Relaxed point defects in Pt5Te16Ba6 (C2/m)

Each is one defect in a periodic cell, named by the atoms that it adds and removes. Nearby atoms may have rearranged, and its site needn't be the most stable one. Unless it was free, the lattice is the bulk crystal's, which may come from another functional.

One Ba vacancy (Ba17Pt15Te48), relaxed in r2SCAN:
80
Lattice="10.4158 10.2273 0.0136 10.4158 -10.2273 0.0136 29.9654 0 -13.2128" pbc="T T T"
Pt 40.346 -6.118 -13.189
Pt 36.848 -4.097 -13.172
Pt 43.798 0.001 -13.177
Pt 36.848 4.098 -13.173
Pt 40.346 6.119 -13.189
Pt 33.375 -2.055 -13.082
Pt 47.331 -2.045 -13.116
Pt 36.832 0.001 -13.147
Pt 47.331 2.046 -13.116
Pt 33.375 2.056 -13.082
Pt 29.946 0.001 -13.044
Te 42.614 -2.011 -11.887
Te 39.188 0.001 -11.859
Te 42.614 2.012 -11.887
Te 39.211 4.07 -11.85
Te 35.716 -6.145 -11.816
Te 32.237 -4.156 -11.798
Te 39.211 -4.069 -11.85
Te 32.237 4.157 -11.798
Te 35.716 6.146 -11.816
Te 28.795 -2.111 -11.742
Te 35.728 -2.072 -11.744
Te 28.795 2.112 -11.742
Te 35.729 2.073 -11.744
Te 32.256 0.001 -11.644
Te 46.325 0 -11.625
Te 27.108 0 -9.299
Ba 30.637 -6.79 -8.402
Ba 27.182 -3.421 -8.441
Ba 34.065 -3.361 -8.442
Te 30.598 -3.324 -8.44
Ba 23.596 -0.001 -8.423
Te 34.2 -0.001 -8.413
Ba 37.611 -0.001 -8.393
Te 30.597 3.322 -8.443
Ba 27.181 3.421 -8.442
Ba 34.065 3.36 -8.443
Ba 30.637 6.789 -8.402
Te 27.158 -6.799 -8.315
Te 23.693 -3.409 -8.348
Te 20.225 -0.001 -8.274
Te 23.693 3.407 -8.348
Te 27.158 6.798 -8.315
Ba 20.29 -6.828 -5.045
Te 23.739 -6.823 -4.972
Te 27.243 -3.297 -4.999
Ba 13.427 -0.001 -4.973
Te 23.811 -0.001 -4.972
Te 27.243 3.295 -5
Ba 20.29 6.825 -5.043
Te 23.739 6.821 -4.971
Ba 16.794 -3.436 -4.851
Te 20.275 -3.44 -4.906
Ba 23.745 -3.412 -4.888
Te 16.832 -0.001 -4.918
Ba 16.793 3.434 -4.851
Te 20.275 3.438 -4.905
Ba 23.745 3.409 -4.888
Ba 20.297 -0.002 -4.766
Ba 27.159 -0.001 -4.196
Te 9.908 -0.001 -4.049
Te 11.386 0.001 -1.543
Te 11.517 -4.087 -1.387
Te 7.974 -2.056 -1.352
Te 7.974 2.057 -1.352
Te 11.517 4.088 -1.388
Te 14.962 -6.141 -1.29
Te 18.458 -4.072 -1.304
Te 15.032 -1.98 -1.305
Te 18.534 0.001 -1.26
Te 15.031 1.982 -1.305
Te 18.458 4.073 -1.304
Te 14.962 6.142 -1.29
Te 11.522 -8.222 -1.241
Te 4.505 0.001 -1.209
Te 11.522 8.223 -1.241
Pt 10.328 -2.038 -0.065
Pt 10.328 2.039 -0.065
Pt 13.836 -4.061 0.015
Pt 13.836 4.062 0.015
